Relaxed crystal structures

Mn5Ga3 (Cmmm), relaxed in r2SCAN:
{"group": "Cmmm", "cell": {"a": 7.321, "b": 7.878, "c": 3.927}, "sites": [["Mn", "2a", 0, 0, 0], ["Mn", "4e", 0.25, 0.25, 0], ["Mn", "4h", 0.2567, 0, 0.5], ["Ga", "2b", 0.5, 0, 0], ["Ga", "4j", 0, 0.2375, 0.5]]}

Mn3GaC2 (P63/mmc), relaxed in r2SCAN:
{"group": "P6_3/mmc", "cell": {"a": 2.925, "c": 16.991}, "sites": [["Mn", "2a", 0, 0, 0], ["Mn", "4f", "1/3", "2/3", 0.1279], ["Ga", "2b", 0, 0, 0.25], ["C", "4f", "1/3", "2/3", 0.5726]]}

Mn2GaB2 (Cmmm), relaxed in r2SCAN:
{"group": "Cmmm", "cell": {"a": 2.983, "b": 10.921, "c": 3.054}, "sites": [["Ga", "2a", 0, 0, 0], ["B", "4i", 0, 0.2094, 0], ["Mn", "4j", 0, 0.3578, 0.5]]}

Mn2GaC (R-3m), relaxed in r2SCAN:
{"group": "R-3m", "cell": {"a": 2.871, "c": 19.019}, "sites": [["C", "3a", 0, 0, 0], ["Ga", "3b", 0, 0, 0.5], ["Mn", "6c", 0, 0, 0.2768]]}

Mn3Ga2C (P4132), relaxed in r2SCAN:
{"group": "P4_132", "cell": {"a": 6.571}, "sites": [["Mn", "12d", 0.125, 0.2064, 0.4564], ["Ga", "8c", 0.0646, 0.0646, 0.0646], ["C", "4a", 0.375, 0.375, 0.375]]}

Mn2Ga2C (P63/mmc), relaxed in r2SCAN:
{"group": "P6_3/mmc", "cell": {"a": 2.894, "c": 17.377}, "sites": [["C", "2a", 0, 0, 0], ["Mn", "4f", "1/3", "2/3", 0.062], ["Ga", "4f", "1/3", "2/3", 0.6793]]}

Mn3GaC (Cmcm), relaxed in r2SCAN:
{"group": "Cmcm", "cell": {"a": 2.903, "b": 10.112, "c": 8.026}, "sites": [["C", "4a", 0, 0, 0], ["Ga", "4c", 0, 0.2468, 0.25], ["Mn", "4c", 0, 0.967, 0.25], ["Mn", "8f", 0, 0.6295, 0.4724]]}

Mn3GaN (Cmcm), relaxed in r2SCAN:
{"group": "Cmcm", "cell": {"a": 2.924, "b": 10.687, "c": 7.867}, "sites": [["N", "4a", 0, 0, 0], ["Ga", "4c", 0, 0.2551, 0.25], ["Mn", "4c", 0, 0.9633, 0.25], ["Mn", "8f", 0, 0.6289, 0.4578]]}

Mn2GaN (P63/mmc), relaxed in SCAN:
{"group": "P6_3/mmc", "cell": {"a": 2.903, "c": 12.822}, "sites": [["N", "2a", 0, 0, 0], ["Ga", "2d", "1/3", "2/3", 0.75], ["Mn", "4f", "1/3", "2/3", 0.0883]]}
